Relaxed crystal structures

YNiRuGe2 (I-4m2), relaxed in r2SCAN:
{"group": "I-4m2", "cell": {"a": 4.013, "c": 10.362}, "sites": [["Y", "2a", 0, 0, 0], ["Ni", "2c", 0, 0.5, 0.25], ["Ru", "2d", 0, 0.5, 0.75], ["Ge", "4e", 0, 0, 0.3764]]}

CaNiRuGe2 (I-4m2), relaxed in r2SCAN:
{"group": "I-4m2", "cell": {"a": 4.033, "c": 10.527}, "sites": [["Ca", "2a", 0, 0, 0], ["Ni", "2c", 0, 0.5, 0.25], ["Ru", "2d", 0, 0.5, 0.75], ["Ge", "4e", 0, 0, 0.3728]]}

Ca2RuGe2 (C2/m), relaxed in r2SCAN:
{"group": "C2/m", "cell": {"a": 10.951, "b": 4.363, "c": 10.472, "beta": 120.05}, "sites": [["Ca", "4i", 0.0076, 0, 0.1743], ["Ca", "4i", 0.1841, 0, 0.6043], ["Ru", "4i", 0.2754, 0, 0.1227], ["Ge", "4i", 0.3405, 0, 0.9309], ["Ge", "4i", 0.4979, 0, 0.3734]]}

NaCaRuGe2 (C2/m), relaxed in r2SCAN:
{"group": "C2/m", "cell": {"a": 10.711, "b": 4.422, "c": 10.475, "beta": 121.5}, "sites": [["Ca", "4i", 0.0174, 0, 0.1801], ["Na", "4i", 0.1885, 0, 0.5955], ["Ru", "4i", 0.2748, 0, 0.1178], ["Ge", "4i", 0.3387, 0, 0.9252], ["Ge", "4i", 0.4794, 0, 0.3709]]}

LiRuGe4 (I4/mcm), relaxed in r2SCAN:
{"group": "I4/mcm", "cell": {"a": 6.146, "c": 10.067}, "sites": [["Li", "4c", 0, 0, 0], ["Ru", "4a", 0, 0, 0.25], ["Ge", "16l", 0.1507, 0.6507, 0.1397]]}

RuGe4 (I4/mcm), relaxed in r2SCAN:
{"group": "I4/mcm", "cell": {"a": 6.075, "c": 9.691}, "sites": [["Ru", "4a", 0, 0, 0.25], ["Ge", "16l", 0.1568, 0.6568, 0.1362]]}
